Relaxed surfaces of SiW8Zn (P4/nmm)

Miller indices refer to the conventional cell with roughly a = 3.2 Å, c = 30.6 Å. A slab's termination, or an adsorbate's site, needn't be the most stable one. Unless it was free, the lattice is the bulk crystal's, which may come from another functional.

A (001) slab with Si4W4 beyond the crystal's formula (Si10W52Zn6), relaxed in r2SCAN:
68
Lattice="4.5379 0 0 0 4.5379 0 0 0 63.6413" pbc="T T F"
Zn 1.134 0 7.353
Si 3.403 2.269 7.578
W 3.403 0 8.75
W 1.134 2.269 8.75
W 1.134 0 10.265
W 3.403 2.269 10.286
W 3.403 0 11.857
W 1.134 2.269 11.857
W 1.134 0 13.378
W 3.403 2.269 13.377
W 3.403 0 15.006
W 1.134 2.269 15.006
Si 1.134 0 16.256
Si 3.403 2.269 16.252
Si 3.403 0 17.64
Si 1.134 2.269 17.64
W 1.134 0 18.899
W 3.403 2.269 18.898
W 3.403 0 20.508
W 1.134 2.269 20.508
W 1.134 0 22.041
W 3.403 2.269 22.041
W 3.403 0 23.636
W 1.134 2.269 23.636
W 1.134 0 25.122
W 3.403 2.269 25.121
Zn 3.403 0 26.546
Zn 1.134 2.269 26.546
W 1.134 0 27.98
W 3.403 2.269 27.98
W 3.403 0 29.439
W 1.134 2.269 29.439
W 1.134 0 31.072
W 3.403 2.269 31.072
W 3.403 0 32.569
W 1.134 2.269 32.569
W 1.134 0 34.203
W 3.403 2.269 34.203
W 3.403 0 35.662
W 1.134 2.269 35.662
Zn 1.134 0 37.095
Zn 3.403 2.269 37.095
W 3.403 0 38.52
W 1.134 2.269 38.52
W 1.134 0 40.006
W 3.403 2.269 40.006
W 3.403 0 41.601
W 1.134 2.269 41.601
W 1.134 0 43.133
W 3.403 2.269 43.133
W 3.403 0 44.744
W 1.134 2.269 44.742
Si 1.134 0 46.002
Si 3.403 2.269 46.002
Si 3.403 0 47.389
Si 1.134 2.269 47.386
W 1.134 0 48.635
W 3.403 2.269 48.635
W 3.403 0 50.264
W 1.134 2.269 50.264
W 1.134 0 51.784
W 3.403 2.269 51.784
W 3.403 0 53.356
W 1.134 2.269 53.377
W 1.134 0 54.892
W 3.403 2.269 54.892
Si 3.403 0 56.063
Zn 1.134 2.269 56.288

A (001) slab with SiW2Zn beyond the crystal's formula (Si4W26Zn4), relaxed in r2SCAN:
34
Lattice="3.2088 0 0 0 3.2088 0 0 0 63.6413" pbc="T T F"
Zn 0.802 0.802 7.382
W 2.407 2.407 8.787
W 0.802 0.802 10.296
W 2.407 2.407 11.862
W 0.802 0.802 13.405
W 2.407 2.407 15.008
Si 0.802 0.802 16.272
Si 2.407 2.407 17.652
W 0.802 0.802 18.901
W 2.407 2.407 20.518
W 0.802 0.802 22.046
W 2.407 2.407 23.643
W 0.802 0.802 25.125
Zn 2.407 2.407 26.55
W 0.802 0.802 27.982
W 2.407 2.407 29.439
W 0.802 0.802 31.073
W 2.407 2.407 32.569
W 0.802 0.802 34.202
W 2.407 2.407 35.659
Zn 0.802 0.802 37.091
W 2.407 2.407 38.516
W 0.802 0.802 39.998
W 2.407 2.407 41.596
W 0.802 0.802 43.123
W 2.407 2.407 44.74
Si 0.802 0.802 45.99
Si 2.407 2.407 47.369
W 0.802 0.802 48.633
W 2.407 2.407 50.236
W 0.802 0.802 51.779
W 2.407 2.407 53.346
W 0.802 0.802 54.854
Zn 2.407 2.407 56.259

A (001) slab with SiW2Zn3 beyond the crystal's formula (Si4W26Zn6), relaxed in r2SCAN:
36
Lattice="3.2088 0 0 0 3.2088 0 0 0 66.5002" pbc="T T F"
Zn 2.407 2.407 7.412
Zn 0.802 0.802 8.696
W 2.407 2.407 10.257
W 0.802 0.802 11.697
W 2.407 2.407 13.292
W 0.802 0.802 14.824
W 2.407 2.407 16.435
Si 0.802 0.802 17.693
Si 2.407 2.407 19.075
W 0.802 0.802 20.331
W 2.407 2.407 21.942
W 0.802 0.802 23.473
W 2.407 2.407 25.069
W 0.802 0.802 26.553
Zn 2.407 2.407 27.978
W 0.802 0.802 29.41
W 2.407 2.407 30.868
W 0.802 0.802 32.502
W 2.407 2.407 33.998
W 0.802 0.802 35.632
W 2.407 2.407 37.09
Zn 0.802 0.802 38.523
W 2.407 2.407 39.948
W 0.802 0.802 41.431
W 2.407 2.407 43.028
W 0.802 0.802 44.558
W 2.407 2.407 46.17
Si 0.802 0.802 47.426
Si 2.407 2.407 48.807
W 0.802 0.802 50.065
W 2.407 2.407 51.676
W 0.802 0.802 53.208
W 2.407 2.407 54.804
W 0.802 0.802 56.244
Zn 2.407 2.407 57.804
Zn 0.802 0.802 59.088

A (001) slab with SiW4Zn beyond the crystal's formula (Si6W44Zn6), relaxed in r2SCAN:
56
Lattice="4.5379 0 0 0 4.5379 0 0 0 54.9976" pbc="T T F"
Zn 3.403 0 7.369
Si 1.134 2.269 7.587
W 1.134 0 8.753
W 3.403 2.269 8.753
W 3.403 0 10.256
W 1.134 2.269 10.279
W 1.134 0 11.875
W 3.403 2.269 11.875
W 3.403 0 13.366
W 1.134 2.269 13.367
W 1.134 0 15.01
W 3.403 2.269 15.01
W 3.403 0 16.464
W 1.134 2.269 16.456
Zn 1.134 0 17.9
Zn 3.403 2.269 17.9
W 3.403 0 19.332
W 1.134 2.269 19.336
W 1.134 0 20.813
W 3.403 2.269 20.813
W 3.403 0 22.409
W 1.134 2.269 22.408
W 1.134 0 23.939
W 3.403 2.269 23.939
W 3.403 0 25.552
W 1.134 2.269 25.551
Si 1.134 0 26.807
Si 3.403 2.269 26.807
Si 3.403 0 28.191
Si 1.134 2.269 28.191
W 1.134 0 29.446
W 3.403 2.269 29.446
W 3.403 0 31.059
W 1.134 2.269 31.059
W 1.134 0 32.59
W 3.403 2.269 32.588
W 3.403 0 34.185
W 1.134 2.269 34.185
W 1.134 0 35.662
W 3.403 2.269 35.666
Zn 3.403 0 37.097
Zn 1.134 2.269 37.097
W 1.134 0 38.542
W 3.403 2.269 38.534
W 3.403 0 39.988
W 1.134 2.269 39.988
W 1.134 0 41.631
W 3.403 2.269 41.631
W 3.403 0 43.122
W 1.134 2.269 43.122
W 1.134 0 44.718
W 3.403 2.269 44.742
W 3.403 0 46.245
W 1.134 2.269 46.245
Si 1.134 0 47.41
Zn 3.403 2.269 47.629
